Relaxed crystal structures

ZnIn2SnP4 (P-42m), relaxed in r2SCAN+rVV10:
{"group": "P-42m", "cell": {"a": 5.753, "c": 5.776}, "sites": [["Zn", "1a", 0, 0, 0], ["Sn", "1d", 0.5, 0.5, 0], ["In", "2f", 0.5, 0, 0.5], ["P", "4n", 0.2391, 0.2391, 0.2374]]}

ZnIn2SnP4 (Pmn21), relaxed in r2SCAN+rVV10:
{"group": "Pmn2_1", "cell": {"a": 8.119, "b": 7.04, "c": 6.688}, "sites": [["In", "4b", 0.2505, 0.3312, 0], ["Zn", "2a", 0, 0.8376, -0.0009], ["Sn", "2a", 0, 0.1652, 0.499], ["P", "4b", 0.2605, 0.325, 0.3817], ["P", "2a", 0, 0.8364, 0.3546], ["P", "2a", 0, 0.1523, 0.8755]]}
